Relaxed structures from a DFT study of these cases:
- MoO2Cl2 adsorbed on a full inhibitor layer of butylphosphonic acid (bound by BuPO3H2 → PC4H10O3* + ½ H2; 5.6 per nm²) on bare TiN(100)
- the reaction [C4H9O3P]H* + MoO2Cl2 → [C4H9O3P]MoOCl2(OH)* at a full inhibitor layer of butylphosphonic acid (bound by BuPO3H2 → PC4H10O3* + ½ H2; 5.6 per nm²) on bare TiN(100)
- the reaction MoO2Cl2 → MoO2Cl* + Cl* at a full inhibitor layer of butylphosphonic acid (bound by BuPO3H2 → PC4H10O3* + ½ H2; 5.6 per nm²) on bare TiN(100)
- MoO2Cl2 adsorbed on a full inhibitor layer of butylphosphonic acid (bound by BuPO3H2 → PC4H10O3* + ½ H2; 5.6 per nm²), less one molecule per cell, on bare TiN(100)
- the reaction [C4H9O3P]H* + MoO2Cl2 → [C4H9O3P]MoO2Cl* + HCl at a full inhibitor layer of butylphosphonic acid (bound by BuPO3H2 → PC4H10O3* + ½ H2; 5.6 per nm²), less one molecule per cell, on bare TiN(100)
- the reaction MoO2Cl2 → MoO2Cl* + Cl* at a full inhibitor layer of butylphosphonic acid (bound by BuPO3H2 → PC4H10O3* + ½ H2; 5.6 per nm²), less one molecule per cell, on bare TiN(100)

They can include metastable forms and reference structures, such as a clean host or a free molecule. Learned potentials proposed many of the starting structures, and made any amorphous part.

A slab (C40Cl2H100MoN80O32P10Ti80), relaxed in r2SCAN+rVV10 with the first 80 atoms held:
345
Lattice="13.3585 0 0 0 13.3585 0 0 0 32.5" pbc="T T F"
N 0 0 6
N 6.679 0 6
Ti 4.676 0.668 6
Ti 11.355 0.668 6
N 2.672 1.336 6
N 9.351 1.336 6
Ti 0.668 2.004 6
Ti 7.347 2.004 6
N 5.343 2.672 6
N 12.023 2.672 6
Ti 3.34 3.34 6
Ti 10.019 3.34 6
N 1.336 4.008 6
N 8.015 4.008 6
Ti 6.011 4.676 6
Ti 12.691 4.676 6
N 4.008 5.343 6
N 10.687 5.343 6
Ti 2.004 6.011 6
Ti 8.683 6.011 6
N 0 6.679 6
N 6.679 6.679 6
Ti 4.676 7.347 6
Ti 11.355 7.347 6
N 2.672 8.015 6
N 9.351 8.015 6
Ti 0.668 8.683 6
Ti 7.347 8.683 6
N 5.343 9.351 6
N 12.023 9.351 6
Ti 3.34 10.019 6
Ti 10.019 10.019 6
N 1.336 10.687 6
N 8.015 10.687 6
Ti 6.011 11.355 6
Ti 12.691 11.355 6
N 4.008 12.023 6
N 10.687 12.023 6
Ti 2.004 12.691 6
Ti 8.683 12.691 6
Ti 0 0 8.112
Ti 6.679 0 8.112
N 4.676 0.668 8.112
N 11.355 0.668 8.112
Ti 2.672 1.336 8.112
Ti 9.351 1.336 8.112
N 0.668 2.004 8.112
N 7.347 2.004 8.112
Ti 5.343 2.672 8.112
Ti 12.023 2.672 8.112
N 3.34 3.34 8.112
N 10.019 3.34 8.112
Ti 1.336 4.008 8.112
Ti 8.015 4.008 8.112
N 6.011 4.676 8.112
N 12.691 4.676 8.112
Ti 4.008 5.343 8.112
Ti 10.687 5.343 8.112
N 2.004 6.011 8.112
N 8.683 6.011 8.112
Ti 0 6.679 8.112
Ti 6.679 6.679 8.112
N 4.676 7.347 8.112
N 11.355 7.347 8.112
Ti 2.672 8.015 8.112
Ti 9.351 8.015 8.112
N 0.668 8.683 8.112
N 7.347 8.683 8.112
Ti 5.343 9.351 8.112
Ti 12.023 9.351 8.112
N 3.34 10.019 8.112
N 10.019 10.019 8.112
Ti 1.336 10.687 8.112
Ti 8.015 10.687 8.112
N 6.011 11.355 8.112
N 12.691 11.355 8.112
Ti 4.008 12.023 8.112
Ti 10.687 12.023 8.112
N 2.004 12.691 8.112
N 8.683 12.691 8.112
Ti 4.671 0.665 10.215
Ti 11.356 0.657 10.22
N 2.667 1.337 10.248
N 9.353 1.334 10.245
Ti 0.661 2.012 10.222
Ti 7.348 1.992 10.209
N 5.342 2.671 10.239
Ti 3.334 3.342 10.211
Ti 10.023 3.351 10.226
N 8.014 4.006 10.249
Ti 6.011 4.68 10.215
Ti 12.687 4.692 10.232
Ti 1.989 6.025 10.232
Ti 8.696 6.01 10.223
N 6.686 6.681 10.25
Ti 4.677 7.345 10.213
Ti 11.366 7.354 10.238
Ti 0.66 8.678 10.234
Ti 7.358 8.689 10.226
N 5.347 9.349 10.249
Ti 3.338 10.023 10.222
Ti 10.033 10.012 10.232
Ti 6.018 11.349 10.217
Ti 12.688 11.35 10.232
Ti 2 12.689 10.214
Ti 8.683 12.679 10.229
N 0 0.001 10.258
N 12.02 2.676 10.254
N 1.332 4.015 10.253
N 4.002 5.346 10.251
N 10.691 5.35 10.276
N 13.356 6.683 10.28
N 2.672 8.019 10.258
N 9.358 8.014 10.264
N 12.028 9.352 10.28
N 1.334 10.685 10.258
N 8.024 10.683 10.268
N 4.009 12.021 10.251
N 10.687 12.018 10.267
N 6.678 13.352 10.253
N 11.359 0.646 12.273
N 4.66 0.68 12.284
Ti 9.337 1.327 12.332
N 0.656 2.028 12.291
N 7.345 1.974 12.255
Ti 5.328 2.663 12.325
N 3.342 3.328 12.265
N 10.006 3.362 12.298
N 5.996 4.69 12.283
N 12.691 4.674 12.315
N 1.988 6.04 12.302
N 8.687 5.984 12.279
Ti 6.677 6.681 12.349
N 4.688 7.329 12.264
N 11.358 7.368 12.314
N 0.685 8.67 12.299
N 7.353 8.694 12.298
N 3.342 10.037 12.292
N 10.037 9.996 12.302
N 6.022 11.331 12.276
N 12.686 11.377 12.308
N 2.012 12.683 12.271
N 8.67 12.697 12.312
Ti -0.001 0.012 12.37
Ti 2.673 1.341 12.37
Ti 12.021 2.676 12.367
Ti 1.333 4.021 12.35
Ti 8.017 4.003 12.358
Ti 4.019 5.343 12.369
Ti 10.693 5.356 12.425
Ti 2.679 8.02 12.369
Ti 9.364 8.012 12.399
Ti 5.364 9.354 12.365
Ti 1.357 10.704 12.398
Ti 8.02 10.679 12.399
Ti 4.002 12.023 12.359
Ti 10.69 12.018 12.416
Ti 6.675 13.347 12.382
Ti 13.345 6.682 12.5
Ti 12.043 9.355 12.477
O 2.486 1.259 14.322
O 11.805 2.515 14.308
O 7.772 3.813 14.294
O 3.816 5.247 14.32
O 9.201 7.779 14.348
O 5.253 9.206 14.32
O 1.234 10.667 14.341
O 6.439 13.198 14.331
O 0.215 0.136 14.427
O 9.511 1.407 14.359
O 5.483 2.707 14.365
O 1.543 4.15 14.401
O 6.854 6.774 14.396
O 2.948 8.11 14.402
O 12.363 9.46 14.437
O 10.479 11.891 14.381
O 4.159 12.086 14.415
O 10.858 5.54 14.527
O 13.102 6.61 14.466
O 8.242 10.702 14.499
H 8.836 0.285 15.154
P 1.289 0.922 15.207
H 4.826 1.564 15.205
P 10.594 2.158 15.157
H 0.908 3.033 15.186
P 6.583 3.432 15.159
H 10.254 4.302 15.206
P 2.643 4.866 15.213
H 6.181 5.537 15.187
P 8.033 7.339 15.218
P 4.086 8.777 15.203
P 0.065 10.226 15.239
P 5.25 12.83 15.211
H 2.178 6.947 15.29
H 3.578 10.844 15.307
P 9.283 11.547 15.27
H 12.92 12.304 15.271
P 11.994 6.134 15.427
H 7.722 9.441 15.435
O 9.984 3.468 15.72
O 4.688 0.792 15.829
O 0.7 2.244 15.779
O 6 4.743 15.767
O 8.644 12.879 15.775
O 2.073 6.157 15.883
O 3.543 10.057 15.92
O 12.788 11.516 15.867
H 12.633 3.915 15.98
H 8.411 5.171 15.97
O 7.613 8.634 16.019
H 7.238 1.442 16.233
H 4.688 6.711 16.155
H 11.276 0.186 16.251
H 3.333 2.87 16.28
H 1.627 8.855 16.279
O 11.538 7.254 16.393
H 5.919 10.883 16.396
C 12.543 4.836 16.549
C 8.456 6.135 16.47
C 4.659 7.733 16.531
H 2.057 12.434 16.456
C 11.109 1.215 16.581
C 7.111 2.474 16.569
C 3.201 3.903 16.61
H 10.096 9.778 16.619
C 1.836 0.115 16.696
H 9.502 6.306 16.703
H 5.689 8.053 16.692
C 0.735 9.349 16.65
C 5.746 11.927 16.667
H 12.091 1.629 16.817
H 8.109 2.861 16.785
H 4.199 4.306 16.791
C 9.801 10.809 16.823
H 2.796 0.599 16.888
H 0.183 5.142 16.859
H 0.056 8.551 16.915
H 6.722 12.356 16.904
H 10.737 11.329 17.046
H 9.32 8.224 17.375
H 1.804 11.006 17.416
H 10.73 4.149 17.53
H 9.25 0.794 17.601
H 5.245 2.167 17.622
H 6.615 5.802 17.563
H 2.862 7.499 17.711
H 3.848 11.624 17.691
C 10.21 1.262 17.817
C 6.247 2.544 17.828
H 1.452 3.444 17.784
C 11.677 4.606 17.794
C 7.627 6.143 17.762
C 3.89 7.84 17.84
C 1.078 10.303 17.811
H 7.949 10.31 17.845
H 0.048 13.002 17.825
C 0.933 0.276 17.92
C 2.385 3.996 17.897
C 4.83 12.054 17.892
H 0.584 1.31 17.963
C 8.815 10.959 18.004
H 8.442 11.988 18.001
H 10.004 2.302 18.084
H 6.14 3.586 18.14
H 2.121 5.038 18.092
H 3.846 8.89 18.124
H 0.194 10.882 18.062
H 4.677 13.114 18.118
H 7.556 7.156 18.154
O 9.655 7.906 18.223
H 11.386 5.55 18.267
Mo 11.549 7.833 18.424
O 11.919 9.45 18.44
H 12.558 2.783 18.489
H 8.33 4.23 18.47
H 7.008 0.7 18.622
H 4.611 5.996 18.668
H 11.134 12.9 18.7
C 8.258 5.261 18.834
Cl 0.28 6.786 18.849
H 3.431 2.408 18.895
C 12.364 3.787 18.876
H 5.585 10.302 18.887
C 10.862 0.559 19
C 6.869 1.735 18.96
H 9.278 5.599 19.016
C 4.548 7.05 18.962
H 1.76 8.616 18.984
C 3.16 3.45 19.09
H 13.333 4.229 19.096
H 5.581 7.39 19.083
C 1.67 9.687 19.094
C 5.468 11.373 19.095
H 11.802 1.057 19.242
H 7.871 2.119 19.166
H 4.107 3.991 19.182
H 2.692 10.057 19.203
H 6.48 11.765 19.198
H 2.036 12.311 19.224
C 1.653 13.333 19.231
H 2.531 0.623 19.312
H 9.812 9.666 19.392
C 9.407 10.666 19.386
H 10.242 11.341 19.582
H 9.025 0.033 20.018
H 10.512 3.44 19.962
H 6.45 5.008 20.023
H 5.048 1.352 20.077
C 7.494 5.307 20.149
C 9.977 0.516 20.236
C 6.051 1.751 20.242
C 11.547 3.73 20.157
H 2.778 6.855 20.211
C 3.819 7.174 20.292
C 0.754 0.182 20.442
H 1.47 2.97 20.361
C 2.393 3.551 20.399
H 13.26 9.609 20.371
C 0.931 9.96 20.398
H 7.611 9.988 20.392
H 3.75 11.106 20.42
C 4.736 11.571 20.415
H 13.249 12.872 20.412
H 0.373 1.204 20.479
C 8.409 10.723 20.534
H 9.763 1.52 20.607
H 5.941 2.766 20.627
H 2.12 4.586 20.615
H 11.527 4.71 20.635
H 7.503 6.32 20.557
Cl 11.031 7.396 20.643
H 3.818 8.21 20.641
H 0.916 11.02 20.647
H 4.598 12.632 20.634
H 7.943 11.702 20.663
H 11.966 3.015 20.87
H 7.947 4.647 20.893
H 6.526 1.147 21.018
H 10.453 13.317 21.045
H 4.302 6.565 21.061
H 2.988 3.176 21.235
H 1.43 9.439 21.219
H 5.308 11.136 21.237
H 1.292 13.352 21.373
H 8.916 10.476 21.469

A slab (C40Cl2H100MoN80O32P10Ti80, net moment 1 μB), relaxed in r2SCAN+rVV10 with the first 80 atoms held:
345
Lattice="13.3585 0 0 0 13.3585 0 0 0 32.5" pbc="T T F"
N 0 0 6
N 6.679 0 6
Ti 4.676 0.668 6
Ti 11.355 0.668 6
N 2.672 1.336 6
N 9.351 1.336 6
Ti 0.668 2.004 6
Ti 7.347 2.004 6
N 5.343 2.672 6
N 12.023 2.672 6
Ti 3.34 3.34 6
Ti 10.019 3.34 6
N 1.336 4.008 6
N 8.015 4.008 6
Ti 6.011 4.676 6
Ti 12.691 4.676 6
N 4.008 5.343 6
N 10.687 5.343 6
Ti 2.004 6.011 6
Ti 8.683 6.011 6
N 0 6.679 6
N 6.679 6.679 6
Ti 4.676 7.347 6
Ti 11.355 7.347 6
N 2.672 8.015 6
N 9.351 8.015 6
Ti 0.668 8.683 6
Ti 7.347 8.683 6
N 5.343 9.351 6
N 12.023 9.351 6
Ti 3.34 10.019 6
Ti 10.019 10.019 6
N 1.336 10.687 6
N 8.015 10.687 6
Ti 6.011 11.355 6
Ti 12.691 11.355 6
N 4.008 12.023 6
N 10.687 12.023 6
Ti 2.004 12.691 6
Ti 8.683 12.691 6
Ti 0 0 8.112
Ti 6.679 0 8.112
N 4.676 0.668 8.112
N 11.355 0.668 8.112
Ti 2.672 1.336 8.112
Ti 9.351 1.336 8.112
N 0.668 2.004 8.112
N 7.347 2.004 8.112
Ti 5.343 2.672 8.112
Ti 12.023 2.672 8.112
N 3.34 3.34 8.112
N 10.019 3.34 8.112
Ti 1.336 4.008 8.112
Ti 8.015 4.008 8.112
N 6.011 4.676 8.112
N 12.691 4.676 8.112
Ti 4.008 5.343 8.112
Ti 10.687 5.343 8.112
N 2.004 6.011 8.112
N 8.683 6.011 8.112
Ti 0 6.679 8.112
Ti 6.679 6.679 8.112
N 4.676 7.347 8.112
N 11.355 7.347 8.112
Ti 2.672 8.015 8.112
Ti 9.351 8.015 8.112
N 0.668 8.683 8.112
N 7.347 8.683 8.112
Ti 5.343 9.351 8.112
Ti 12.023 9.351 8.112
N 3.34 10.019 8.112
N 10.019 10.019 8.112
Ti 1.336 10.687 8.112
Ti 8.015 10.687 8.112
N 6.011 11.355 8.112
N 12.691 11.355 8.112
Ti 4.008 12.023 8.112
Ti 10.687 12.023 8.112
N 2.004 12.691 8.112
N 8.683 12.691 8.112
Ti 4.671 0.665 10.215
Ti 11.356 0.657 10.22
N 2.667 1.337 10.248
N 9.353 1.334 10.245
Ti 0.661 2.012 10.222
Ti 7.348 1.992 10.209
N 5.342 2.671 10.239
Ti 3.334 3.342 10.211
Ti 10.023 3.351 10.226
N 8.015 4.006 10.249
Ti 6.011 4.68 10.215
Ti 12.687 4.692 10.231
Ti 1.989 6.025 10.232
Ti 8.697 6.01 10.223
N 6.686 6.681 10.249
Ti 4.677 7.345 10.213
Ti 11.366 7.353 10.238
Ti 0.66 8.678 10.234
Ti 7.358 8.689 10.226
N 5.347 9.349 10.249
Ti 3.338 10.022 10.222
Ti 10.033 10.012 10.232
Ti 6.019 11.349 10.217
Ti 12.688 11.351 10.233
Ti 2 12.689 10.214
Ti 8.683 12.679 10.228
N 0 0.001 10.258
N 12.02 2.676 10.254
N 1.332 4.015 10.252
N 4.002 5.346 10.25
N 10.691 5.35 10.276
N 13.356 6.683 10.28
N 2.672 8.019 10.258
N 9.358 8.014 10.264
N 12.028 9.352 10.28
N 1.335 10.685 10.258
N 8.024 10.683 10.268
N 4.009 12.021 10.251
N 10.687 12.018 10.267
N 6.678 13.352 10.253
N 11.36 0.645 12.272
N 4.66 0.68 12.284
Ti 9.337 1.326 12.332
N 0.656 2.028 12.291
N 7.345 1.974 12.255
Ti 5.328 2.663 12.325
N 3.342 3.327 12.265
N 10.006 3.363 12.298
Ti 1.333 4.021 12.35
N 5.995 4.69 12.283
N 12.692 4.673 12.315
N 1.988 6.04 12.302
N 8.687 5.984 12.278
Ti 6.676 6.681 12.348
N 4.688 7.328 12.264
N 11.358 7.369 12.313
N 0.686 8.67 12.298
N 7.353 8.694 12.298
N 3.342 10.037 12.292
N 10.037 9.995 12.302
N 6.022 11.331 12.276
N 12.686 11.377 12.309
N 2.012 12.683 12.271
N 8.67 12.697 12.312
Ti 13.357 0.012 12.37
Ti 2.674 1.341 12.37
Ti 12.022 2.676 12.367
Ti 8.017 4.004 12.358
Ti 4.02 5.342 12.369
Ti 10.693 5.355 12.426
Ti 2.678 8.019 12.368
Ti 9.365 8.013 12.399
Ti 5.364 9.355 12.366
Ti 1.358 10.705 12.398
Ti 8.02 10.68 12.398
Ti 4.001 12.023 12.358
Ti 10.691 12.018 12.417
Ti 6.676 13.348 12.382
Ti 13.346 6.682 12.503
Ti 12.043 9.355 12.477
O 2.486 1.259 14.322
O 11.806 2.515 14.307
O 7.772 3.813 14.293
O 3.817 5.246 14.319
O 9.201 7.779 14.346
O 5.253 9.205 14.319
O 1.234 10.665 14.341
O 6.439 13.198 14.331
O 0.216 0.135 14.427
O 9.512 1.408 14.358
O 5.483 2.707 14.365
O 1.543 4.149 14.4
O 6.854 6.772 14.395
O 2.947 8.109 14.401
O 12.362 9.46 14.436
O 10.48 11.891 14.381
O 4.159 12.086 14.415
O 10.86 5.539 14.524
O 13.101 6.612 14.463
O 8.242 10.702 14.498
H 8.837 0.285 15.152
P 1.289 0.922 15.206
H 4.826 1.564 15.204
P 10.595 2.158 15.156
H 0.907 3.033 15.184
P 6.583 3.432 15.159
H 10.256 4.303 15.204
P 2.642 4.865 15.212
H 6.182 5.537 15.186
P 8.032 7.338 15.216
P 4.087 8.776 15.202
P 0.064 10.225 15.239
P 5.249 12.83 15.21
H 2.179 6.947 15.288
H 3.578 10.843 15.308
P 9.283 11.546 15.27
H 12.92 12.303 15.27
P 11.994 6.137 15.427
H 7.721 9.441 15.432
O 9.985 3.469 15.718
O 4.688 0.792 15.828
O 0.699 2.244 15.778
O 6.001 4.743 15.766
O 8.644 12.88 15.773
O 2.073 6.156 15.881
O 3.544 10.055 15.92
O 12.788 11.515 15.867
H 12.635 3.919 15.98
H 8.409 5.171 15.969
O 7.612 8.633 16.016
H 11.275 0.186 16.25
H 7.238 1.443 16.234
H 4.688 6.709 16.152
H 3.332 2.87 16.279
H 1.625 8.853 16.278
O 11.534 7.258 16.387
H 5.918 10.882 16.396
C 12.543 4.84 16.548
C 8.456 6.134 16.468
C 4.659 7.731 16.529
H 2.057 12.435 16.457
C 11.108 1.215 16.58
C 7.111 2.474 16.568
C 3.2 3.903 16.609
H 10.091 9.777 16.622
C 1.835 0.116 16.696
H 9.503 6.302 16.701
H 5.689 8.051 16.691
C 0.734 9.347 16.65
C 5.746 11.927 16.667
H 12.091 1.629 16.816
H 8.109 2.861 16.784
H 4.198 4.305 16.79
C 9.799 10.809 16.824
H 2.795 0.6 16.889
H 0.181 5.149 16.86
H 0.057 8.548 16.915
H 6.722 12.355 16.903
H 10.736 11.328 17.047
H 9.342 8.19 17.362
H 1.805 11.004 17.411
H 10.727 4.158 17.529
H 9.25 0.796 17.6
H 5.245 2.17 17.622
H 6.616 5.804 17.563
H 2.862 7.498 17.709
H 3.845 11.63 17.689
C 10.209 1.264 17.816
C 6.247 2.545 17.828
H 1.45 3.447 17.781
C 11.676 4.611 17.794
C 7.629 6.144 17.762
C 3.89 7.836 17.839
C 1.08 10.302 17.81
H 7.947 10.311 17.846
H 0.046 13.004 17.824
C 0.932 0.277 17.92
C 2.384 3.995 17.896
C 4.829 12.055 17.892
H 0.584 1.311 17.964
C 8.812 10.961 18.004
H 8.439 11.99 17.999
H 10.004 2.304 18.082
H 6.142 3.588 18.14
H 2.122 5.038 18.092
H 3.85 8.886 18.125
H 0.197 10.881 18.062
H 4.681 13.115 18.119
H 7.559 7.158 18.153
O 9.655 7.911 18.231
H 11.39 5.556 18.268
Mo 11.554 7.845 18.427
H 12.555 2.785 18.484
H 8.331 4.232 18.471
O 11.922 9.463 18.456
H 7.005 0.7 18.624
H 4.605 5.988 18.663
H 11.133 12.902 18.7
C 8.26 5.264 18.834
H 3.426 2.403 18.889
C 12.361 3.789 18.873
Cl 0.287 6.783 18.861
H 5.571 10.297 18.885
C 10.861 0.561 19
C 6.868 1.736 18.96
H 9.28 5.602 19.016
C 4.547 7.042 18.959
H 1.768 8.617 18.982
C 3.157 3.445 19.087
H 13.331 4.23 19.094
H 5.581 7.377 19.079
C 1.676 9.688 19.092
C 5.464 11.369 19.094
H 11.801 1.059 19.241
H 7.872 2.118 19.164
H 4.106 3.983 19.181
H 2.697 10.06 19.197
H 6.48 11.752 19.194
H 2.033 12.309 19.223
C 1.65 13.331 19.231
H 2.529 0.62 19.315
H 9.809 9.669 19.393
C 9.405 10.669 19.387
H 10.239 11.344 19.582
H 9.024 0.035 20.017
H 10.51 3.44 19.959
H 6.451 5.013 20.023
H 5.047 1.361 20.08
C 7.496 5.31 20.149
C 9.976 0.518 20.235
C 6.052 1.756 20.243
C 11.545 3.73 20.155
H 2.777 6.854 20.209
C 3.82 7.167 20.29
C 0.75 0.178 20.441
H 1.465 2.967 20.356
C 2.389 3.544 20.396
H 13.278 9.584 20.383
C 0.941 9.958 20.398
H 7.609 9.992 20.393
H 3.744 11.121 20.42
C 4.736 11.573 20.415
H 13.245 12.87 20.409
H 0.37 1.201 20.481
C 8.406 10.726 20.535
H 9.762 1.522 20.605
H 5.946 2.773 20.627
H 2.119 4.579 20.615
H 11.524 4.71 20.633
H 7.507 6.323 20.557
Cl 11.032 7.395 20.65
H 3.825 8.202 20.64
H 0.905 11.019 20.638
H 4.613 12.635 20.636
H 7.939 11.706 20.663
H 11.963 3.015 20.867
H 7.948 4.65 20.892
H 6.526 1.153 21.019
H 10.452 13.32 21.045
H 4.3 6.555 21.056
H 2.982 3.165 21.231
H 1.457 9.454 21.22
H 5.304 11.129 21.235
H 1.286 13.346 21.373
H 8.913 10.48 21.469
